Relaxed structures: I4/mmm Cs2HgO2(001) on R-3m NaRhO2(10-14)

2 cells of Cs2HgO2(001) on 2 of NaRhO2(10-14), with [110] along [20-2-1]; the film is strained by +1.0% and +0.6% in the plane and −0.4% along its normal. The learned potential PET-MAD placed the film on the substrate, for up to three pairs of terminations. DFT then relaxed up to 6 Å on each side of the interface, with the rest of the substrate held and the rest of the film rigid, and the same atoms of each slab alone.

The interface (12 Cs, 6 Hg, 18 Na, 48 O and 18 Rh atoms), relaxed in r2SCAN+rVV10:
102
Lattice="0 6.1989 0 -6.2216 0 0 0 0 53.76" pbc="T T F"
Na -3.113 6.116 7.228
Na -0.003 6.116 7.228
O -4.672 1.681 7.264
O -1.561 1.681 7.264
Rh -3.118 2.977 7.392
Rh -0.007 2.977 7.392
O -4.673 4.363 7.481
O -1.562 4.363 7.481
O -3.113 3.203 9.379
O -0.002 3.203 9.379
Na -4.669 1.426 9.533
Na -1.558 1.426 9.533
Rh -4.669 4.56 9.538
Rh -1.559 4.56 9.538
O -3.114 5.905 9.662
O -0.003 5.905 9.662
O -4.667 4.761 11.614
O -1.556 4.761 11.614
Na -3.111 3.026 11.734
Na -0.001 3.026 11.734
Rh -3.112 6.125 11.724
Rh -0.001 6.125 11.724
O -4.666 1.29 11.85
O -1.555 1.29 11.85
O -3.111 0.134 13.774
O 0 0.134 13.774
Rh -4.666 1.493 13.909
Rh -1.555 1.493 13.909
Na -4.666 4.592 13.909
Na -1.555 4.592 13.909
O -3.111 2.852 14.045
O 0 2.852 14.045
O -4.666 1.695 15.969
O -1.555 1.695 15.969
Rh -3.111 3.054 16.105
Rh 0 3.054 16.105
Na -3.111 6.153 16.105
Na 0 6.153 16.105
O -4.666 4.413 16.241
O -1.555 4.413 16.241
O -3.111 3.256 18.165
O 0 3.256 18.165
Na -4.666 1.516 18.301
Na -1.555 1.516 18.301
Rh -4.666 4.615 18.301
Rh -1.555 4.615 18.301
O -3.111 5.974 18.436
O 0 5.974 18.436
O -4.665 4.82 20.363
O -1.555 4.82 20.363
Na -6.221 3.072 20.486
Na -3.11 3.075 20.524
Rh -6.221 6.181 20.497
Rh -3.11 6.181 20.486
O -4.665 1.341 20.633
O -1.554 1.341 20.632
O -6.22 0.181 22.543
O -3.109 0.183 22.517
Rh -4.663 1.515 22.717
Rh -1.554 1.516 22.717
Na -4.684 4.63 22.723
Na -1.533 4.63 22.723
O -6.219 2.848 22.878
O -3.109 2.878 22.971
Na -3.108 6.085 24.659
O -4.678 1.628 24.771
O -1.538 1.628 24.77
Rh -6.219 3.041 24.85
Rh -3.107 2.989 25.021
O -4.648 4.333 25.024
O -1.567 4.333 25.023
Na -6.218 6.08 25.364
O -3.086 2.616 27.293
Cs -3.101 5.83 27.468
Cs -6.211 2.893 27.566
O -6.206 6.028 27.735
Hg -3.108 2.826 29.282
Hg -6.221 6.011 29.678
O -3.122 2.881 31.258
O -0.013 5.984 31.641
Cs -0.007 2.882 31.887
Cs -3.118 5.982 31.887
Cs -3.118 2.882 34.377
Cs -0.007 5.982 34.377
O -0.007 2.882 34.778
O -3.118 5.981 34.778
Hg -0.008 2.882 36.761
Hg -3.118 5.981 36.761
O -0.008 2.881 38.745
O -3.118 5.981 38.745
Cs -3.118 2.882 39.146
Cs -0.007 5.982 39.146
Cs -0.007 2.882 41.636
Cs -3.118 5.982 41.636
O -3.118 2.882 42.037
O -0.007 5.981 42.037
Hg -3.116 2.885 44.004
Hg -0.006 5.984 44.004
O -3.113 2.888 45.968
O -0.002 5.987 45.968
Cs -0.004 2.886 46.503
Cs -3.115 5.986 46.503

The strained slab of I4/mmm Cs2HgO2(001) alone (12 Cs, 6 Hg and 12 O atoms), relaxed in r2SCAN+rVV10:
30
Lattice="0 6.1989 0 -6.2216 0 0 0 0 33.6" pbc="T T F"
Cs -0.014 2.892 7.136
Cs -3.122 5.993 7.135
O -3.123 2.894 7.594
O -0.013 5.996 7.594
Hg -3.126 2.894 9.559
Hg -0.013 5.992 9.559
O -3.129 2.893 11.526
O -0.013 5.989 11.526
Cs -0.013 2.891 11.935
Cs -3.124 5.99 11.935
Cs -3.124 2.891 14.424
Cs -0.013 5.991 14.424
O -0.013 2.891 14.826
O -3.124 5.99 14.826
Hg -0.014 2.891 16.809
Hg -3.125 5.99 16.809
O -0.014 2.89 18.792
O -3.125 5.989 18.792
Cs -3.124 2.891 19.194
Cs -0.013 5.99 19.194
Cs -0.013 2.891 21.683
Cs -3.124 5.991 21.683
O -3.124 2.891 22.085
O -0.013 5.99 22.085
Hg -3.123 2.894 24.052
Hg -0.012 5.993 24.052
O -3.119 2.897 26.016
O -0.009 5.996 26.016
Cs -0.011 2.895 26.551
Cs -3.122 5.994 26.551
